Relaxed point defects in HgTe (P3221)

Each is one defect in a periodic cell, named by the atoms that it adds and removes. Nearby atoms may have rearranged, and its site needn't be the most stable one. Unless it was free, the lattice is the bulk crystal's, which may come from another functional.

One interstitial Po atom (Hg27PoTe27, charge -2), relaxed in r2SCAN+rVV10:
55
Lattice="6.8368 -3.9472 -10.2835 0 7.8945 -10.2835 6.8368 3.9472 10.2835" pbc="T T T"
Hg 6.292 5.041 -17.433
Te 5.749 2.084 -15.44
Hg 8.397 3.839 -13.68
Hg 3.963 4.046 -13.714
Hg 6.095 0.097 -13.543
Te 8.116 1.718 -11.954
Te 10.359 5.541 -12.042
Te 5.751 5.783 -11.876
Hg 8.154 -1.396 -10.44
Hg 3.33 5.726 -10.392
Hg 6.097 2.524 -10.266
Hg 8.462 6.44 -10.223
Te 11.124 7.831 -8.709
Te 6.751 7.983 -8.715
Te 8.952 3.884 -8.614
Te 6.651 -0.022 -8.515
Te 4.492 3.865 -8.476
Te 1.519 7.059 -8.54
Hg 8.736 1.221 -7.233
Hg 6.05 5.683 -7.05
Hg 10.505 5.383 -6.878
Hg 3.734 1.325 -6.737
Hg 1.439 4.959 -6.478
Te 3.608 -1.858 -5.317
Te 5.95 1.967 -5.206
Te 8.116 6.112 -5.238
Te 3.635 6.293 -5.198
Te 10.356 2.082 -5.148
Te 1.346 2.314 -5.1
Te 7.705 -1.866 -4.953
Hg 4.4 3.999 -3.858
Hg 5.874 7.936 -3.666
Hg 2.033 -0.007 -3.488
Hg 8.581 3.968 -3.532
Hg 10.287 0.09 -3.146
Hg 5.747 0.223 -3.03
Te 3.537 2.065 -1.942
Te 5.955 5.696 -1.904
Te 8.009 9.621 -1.945
Te 8.212 1.829 -1.751
Te 12.632 1.766 -1.726
Te 10.377 5.835 -1.738
Hg 6.082 3.1 -0.415
Hg 4.066 6.78 -0.084
Hg 6.028 10.389 -0.118
Hg 10.647 2.551 0.045
Hg 8.291 6.448 -0.02
Po 3.437 1.329 1.597
Te 6.559 7.828 1.613
Te 8.978 3.988 1.692
Te 4.54 4.286 1.667
Hg 8.111 1.447 3.554
Hg 6.081 5.506 3.601
Hg 3.463 2.036 4.353
Te 6.014 2.528 5.28

One interstitial Po atom (Hg27PoTe27), loosely relaxed in r2SCAN+rVV10:
55
Lattice="6.8368 -3.9472 -10.2835 0 7.8945 -10.2835 6.8368 3.9472 10.2835" pbc="T T T"
Hg 6.23 5.123 -17.46
Te 5.732 2.046 -15.407
Hg 8.404 3.832 -13.718
Hg 3.815 4.02 -13.689
Te 10.28 5.715 -12.096
Te 8.044 1.759 -11.959
Te 5.721 5.795 -11.871
Hg 8.291 -1.16 -10.468
Hg 6.023 2.55 -10.283
Hg 3.422 5.917 -10.279
Hg 8.375 6.482 -10.276
Te 1.502 7.24 -8.675
Te 11.143 7.817 -8.687
Te 6.723 7.965 -8.695
Te 6.625 -0.025 -8.597
Te 8.968 3.888 -8.622
Te 4.442 3.859 -8.465
Hg 8.415 1.256 -6.984
Hg 10.694 5.286 -7.01
Hg 6.027 5.613 -7.038
Hg 3.732 1.404 -6.696
Hg 1.376 5.234 -6.584
Te 3.602 -1.881 -5.274
Te 8.132 6.033 -5.279
Te 10.383 2.023 -5.234
Te 3.564 6.185 -5.192
Te 5.909 2.039 -5.129
Te 7.625 -1.89 -4.966
Te 1.321 2.178 -5.038
Hg 4.085 3.978 -3.654
Hg 6.369 7.851 -3.71
Hg 1.904 -0.073 -3.515
Hg 8.534 3.944 -3.537
Hg 12.845 3.917 -3.36
Hg 10.712 0.095 -3.29
Hg 5.808 0.138 -3.141
Te 8.079 9.622 -1.876
Te 8.203 1.854 -1.765
Te 3.544 1.986 -1.838
Te 5.842 5.899 -1.819
Te 12.651 1.77 -1.685
Te 10.357 5.812 -1.731
Hg 6.341 3.021 -0.201
Hg 3.807 6.663 -0.155
Hg 5.945 10.315 -0.18
Hg 10.617 2.507 0.02
Hg 8.306 6.446 -0.001
Te 4.691 4.243 1.563
Po 3.451 1.454 1.705
Te 9.058 3.986 1.722
Te 6.691 7.864 1.72
Hg 8.264 1.406 3.429
Hg 6.204 5.495 3.464
Hg 3.39 2.001 4.455
Te 5.994 2.343 5.262

One interstitial Po atom (Hg27PoTe27, charge +2), loosely relaxed in r2SCAN+rVV10:
55
Lattice="6.8368 -3.9472 -10.2835 0 7.8945 -10.2835 6.8368 3.9472 10.2835" pbc="T T T"
Te 5.791 2.031 -15.46
Hg 8.468 3.952 -13.713
Te 5.987 5.493 -12.247
Te 8.043 1.817 -12.005
Te 10.496 5.713 -11.998
Hg 3.677 5.752 -10.64
Hg 8.207 6.166 -10.49
Hg 5.965 2.421 -10.293
Hg 10.373 2.457 -10.271
Hg 8.09 -1.269 -10.247
Hg 12.884 6.552 -10.224
Te 6.53 0.095 -8.477
Te 4.431 3.953 -8.535
Te 8.873 3.95 -8.516
Te 11.269 7.899 -8.5
Te 2.269 8.143 -8.485
Te 7.048 7.621 -8.374
Hg 1.639 5.164 -6.892
Hg 10.641 5.204 -6.883
Hg 6.102 -2.585 -6.82
Hg 8.316 1.344 -6.841
Hg 3.59 1.624 -6.664
Hg 5.97 5.373 -6.73
Te 3.49 6.146 -5.173
Te 3.523 -1.886 -5.144
Te 8.016 -1.744 -5.068
Te 1.154 2.138 -5.139
Te 10.265 2.071 -5.067
Te 5.771 2.111 -5.02
Te 8.08 5.903 -5.013
Hg 1.696 -0.087 -3.565
Hg 10.648 7.689 -3.632
Hg 6.352 7.823 -3.617
Hg 5.839 -0.07 -3.367
Hg 12.83 3.937 -3.377
Hg 4.259 4.099 -3.431
Hg 10.691 -0.013 -3.342
Hg 8.401 3.767 -3.325
Te 3.102 2.03 -1.916
Te 12.597 1.798 -1.711
Te 10.338 5.749 -1.689
Te 5.704 5.926 -1.659
Te 8.058 9.787 -1.667
Te 7.926 1.772 -1.497
Hg 8.397 6.715 -0.071
Hg 10.507 2.303 0
Hg 6.527 3.507 0.098
Po 4.693 0.627 0.278
Te 9.098 4.021 1.678
Te 4.402 4.084 1.724
Te 6.72 7.949 1.669
Hg 8.207 1.847 3.349
Hg 5.953 5.503 3.444
Hg 3.619 1.664 3.781
Te 5.922 2.194 5.157

One interstitial Po atom (Hg27PoTe27, charge -1, atomic moments summing to 0.6 μB), relaxed in r2SCAN+rVV10:
55
Lattice="6.8368 -3.9472 -10.2835 0 7.8945 -10.2835 6.8368 3.9472 10.2835" pbc="T T T"
Te 5.754 2.031 -15.43
Hg 3.828 3.98 -13.689
Hg 8.357 3.869 -13.638
Te 10.27 5.721 -12.109
Te 8.12 1.632 -11.997
Te 5.707 5.681 -11.881
Hg 8.247 -1.066 -10.475
Hg 6.117 2.626 -10.38
Hg 8.364 6.519 -10.296
Hg 3.488 5.982 -10.238
Te 8.957 3.88 -8.681
Te 1.575 7.3 -8.695
Te 11.162 7.787 -8.694
Te 6.626 7.936 -8.731
Te 6.493 0.034 -8.531
Te 4.451 3.787 -8.509
Hg 6.164 -2.605 -7.226
Hg 8.367 1.299 -6.988
Hg 10.661 5.249 -6.991
Hg 5.943 5.57 -7.012
Hg 3.863 1.312 -6.755
Hg 1.41 5.257 -6.64
Te 3.535 -1.929 -5.28
Te 10.371 2.076 -5.264
Te 8.105 6.023 -5.326
Te 3.56 6.152 -5.168
Te 5.928 2.054 -5.09
Te 1.411 2.135 -5.029
Te 7.554 -1.863 -4.941
Hg 6.392 7.888 -3.728
Hg 4.101 3.917 -3.624
Hg 8.551 3.972 -3.518
Hg 1.883 -0.093 -3.429
Hg 12.94 3.877 -3.424
Hg 10.702 0.194 -3.226
Hg 5.751 0.166 -3.027
Te 5.858 5.897 -1.867
Te 8.078 9.555 -1.859
Te 8.195 1.825 -1.773
Te 3.596 1.89 -1.785
Te 10.368 5.742 -1.758
Te 12.69 1.757 -1.704
Hg 6.381 3.036 -0.161
Hg 3.81 6.714 -0.245
Hg 5.965 10.245 -0.145
Hg 10.608 2.46 -0.005
Hg 8.332 6.427 -0.017
Te 4.708 4.334 1.545
Po 3.412 1.618 1.747
Te 9.058 3.944 1.726
Te 6.719 7.821 1.731
Hg 8.169 1.404 3.401
Hg 6.226 5.452 3.55
Hg 3.337 2.098 4.532
Te 5.99 2.382 5.242

One interstitial Po atom (Hg27PoTe27, charge +1, atomic moments summing to 0.6 μB), loosely relaxed in r2SCAN+rVV10:
55
Lattice="6.8368 -3.9472 -10.2835 0 7.8945 -10.2835 6.8368 3.9472 10.2835" pbc="T T T"
Hg 6.336 5.073 -17.249
Te 5.766 2.024 -15.431
Hg 8.319 3.988 -13.669
Hg 6.06 -0.016 -13.62
Te 5.959 5.472 -12.181
Te 8.049 1.805 -11.997
Te 10.456 5.69 -12.017
Hg 3.632 5.961 -10.497
Hg 8.222 6.208 -10.46
Hg 12.808 6.476 -10.29
Hg 6.011 2.438 -10.25
Hg 10.368 2.404 -10.216
Hg 8.032 -1.388 -10.121
Te 8.857 3.947 -8.505
Te 4.445 3.984 -8.536
Te 11.242 7.874 -8.521
Te 2.052 8.006 -8.503
Te 6.476 0.103 -8.442
Te 7.004 7.652 -8.393
Hg 10.626 5.236 -6.893
Hg 1.543 5.306 -6.873
Hg 8.287 1.342 -6.832
Hg 5.893 5.461 -6.675
Hg 3.677 9.224 -6.657
Hg 3.578 1.755 -6.646
Te 3.579 -1.899 -5.178
Te 1.132 2.132 -5.154
Te 8.07 -1.768 -5.123
Te 10.25 2.069 -5.072
Te 3.463 6.122 -5.116
Te 5.769 2.116 -4.961
Te 8.09 5.958 -5.038
Hg 1.795 -0.143 -3.665
Hg 10.626 7.751 -3.555
Hg 6.406 7.874 -3.605
Hg 5.938 -0.159 -3.426
Hg 10.66 -0.044 -3.377
Hg 8.481 3.85 -3.327
Hg 4.282 4.087 -3.349
Te 2.986 2.059 -1.898
Te 12.61 1.751 -1.728
Te 10.356 5.763 -1.663
Te 5.698 5.959 -1.656
Te 8.061 9.788 -1.703
Te 7.955 1.859 -1.517
Po 4.847 0.78 0.048
Hg 10.483 2.256 -0.048
Hg 8.455 6.761 -0.023
Hg 6.65 3.664 0.14
Te 4.413 4.045 1.705
Te 9.165 3.997 1.716
Te 6.711 7.952 1.67
Hg 8.231 1.798 3.37
Hg 5.912 5.495 3.447
Te 5.837 2.173 5.087
